Relaxed structures: Ge0.875Sn0.125/Si0.125Ge0.78125Sn0.09375 on Ge0.9Sn0.1(001)

Each layer is strained to the substrate's lattice, and an alloy is one quasirandom cell.

Bulk Si0.125Ge0.78125Sn0.09375, strained in its (001) plane (25 Ge, 4 Si and 3 Sn atoms), relaxed in r2SCAN+rVV10:
32
Lattice="8.1162 0 0 0 8.1162 0 0 0 11.3622" pbc="T T T"
Ge 4.07 0.026 0.715
Ge 8.104 0.016 0.722
Ge 0.03 4.041 0.724
Ge 4.025 4.037 0.718
Ge 6.079 0.021 2.084
Ge 6.094 4.035 2.108
Si 2.019 4.063 2.127
Ge 2.038 8.11 2.105
Si 1.963 6.076 3.42
Ge 6.151 6.117 3.427
Ge 2.072 2.04 3.528
Ge 6.048 1.993 3.531
Ge 0.021 6.191 4.832
Ge 8.11 1.936 4.866
Sn 4.042 6.092 4.93
Si 4.073 2.009 4.952
Sn 8.039 4.068 6.308
Ge 0.009 0.008 6.375
Ge 4.051 0.107 6.434
Ge 4.148 3.935 6.365
Ge 2.024 0.031 7.839
Ge 6.091 0.021 7.825
Sn 2.107 4.035 7.91
Ge 6.016 4.033 7.902
Ge 6.057 2.014 9.308
Ge 6.061 6.098 9.252
Ge 2.044 6.193 9.32
Ge 2.054 1.928 9.379
Si 4.06 2.002 10.712
Ge 8.108 2.017 10.691
Ge 4.064 6.118 10.703
Ge 8.103 6.099 10.68

A superlattice of the two layers (80 Ge, 7 Si and 9 Sn atoms), relaxed in r2SCAN:
96
Lattice="8.1162 0 0 0 8.1162 0 0 0 34.4043" pbc="T T T"
Ge 8.113 4.089 0.673
Ge 0.013 8.078 0.664
Ge 4.056 0.111 0.76
Ge 4.069 3.942 0.769
Ge 2.003 4.058 2.092
Ge 6.122 4.052 2.144
Ge 2.005 8.111 2.128
Ge 6.123 8.114 2.125
Ge 1.915 2.049 3.466
Ge 6.209 2.02 3.537
Ge 2.048 6.059 3.536
Ge 6.078 6.087 3.573
Ge 0.025 6.067 4.95
Ge 0.048 2.042 5.007
Sn 4.022 2.04 4.961
Ge 4.041 6.061 5.014
Ge 0.104 8.092 6.345
Ge 0.025 4.078 6.429
Ge 3.94 8.039 6.446
Ge 4.046 4.116 6.53
Sn 6.112 0.049 7.842
Ge 6.125 4.03 7.856
Ge 2.004 4.092 7.933
Ge 1.99 8.075 7.921
Ge 1.948 2.025 9.294
Ge 6.184 2.125 9.365
Ge 2.013 6.087 9.419
Sn 6.088 6.014 9.504
Ge 0.026 2.049 10.838
Sn 4.047 2.046 10.849
Ge 0.105 6.08 10.936
Ge 3.943 6.075 10.96
Ge 0.019 0.006 12.289
Ge 0.046 4.062 12.306
Ge 4.015 4.125 12.42
Ge 4.042 8.053 12.395
Ge 6.124 4.092 13.722
Ge 6.121 8.084 13.745
Ge 1.991 4.069 13.796
Ge 1.997 8.109 13.769
Ge 1.95 2.029 15.132
Ge 6.167 2.043 15.095
Ge 1.996 6.088 15.215
Ge 6.119 6.074 15.211
Ge 0.001 2.037 16.582
Sn 4.059 2.052 16.623
Ge 4.053 6.069 16.604
Ge 0.004 6.081 16.663
Ge 0.006 0.032 18.014
Ge 0.028 4.027 18.056
Ge 4.048 8.02 18.063
Ge 4.025 4.159 18.156
Ge 6.09 0.002 19.401
Si 1.996 4.083 19.501
Ge 6.114 4.057 19.485
Ge 2.023 8.094 19.458
Si 1.927 6.08 20.805
Ge 6.185 6.132 20.804
Ge 2.077 2.037 20.879
Ge 6.039 1.982 20.867
Ge 8.105 1.93 22.218
Ge 0.019 6.198 22.247
Si 4.074 2.005 22.312
Sn 4.043 6.097 22.277
Ge 4.148 3.938 23.726
Sn 8.037 4.052 23.691
Ge 0.008 0.021 23.764
Ge 4.05 0.104 23.8
Ge 2.029 0.035 25.22
Ge 6.085 0.023 25.206
Sn 2.114 4.032 25.295
Ge 6.008 4.03 25.285
Ge 6.056 6.101 26.639
Ge 6.048 2.009 26.697
Ge 2.046 6.198 26.71
Ge 2.061 1.921 26.772
Si 4.061 1.989 28.118
Ge 8.105 2.011 28.078
Ge 4.065 6.129 28.108
Ge 8.099 6.103 28.072
Ge 4.076 0.029 29.522
Ge 8.094 0.018 29.491
Ge 0.03 4.037 29.47
Ge 4.022 4.031 29.463
Ge 6.089 4.029 30.849
Ge 6.097 0.025 30.91
Si 2.022 4.057 30.87
Ge 2.016 8.112 30.892
Si 1.957 6.05 32.176
Ge 6.158 6.073 32.207
Ge 6.062 2.039 32.338
Ge 2.053 2.06 32.305
Ge 0.03 6.072 33.616
Ge 0.004 2.037 33.712
Si 4.054 2.035 33.719
Sn 4.031 6.076 33.688
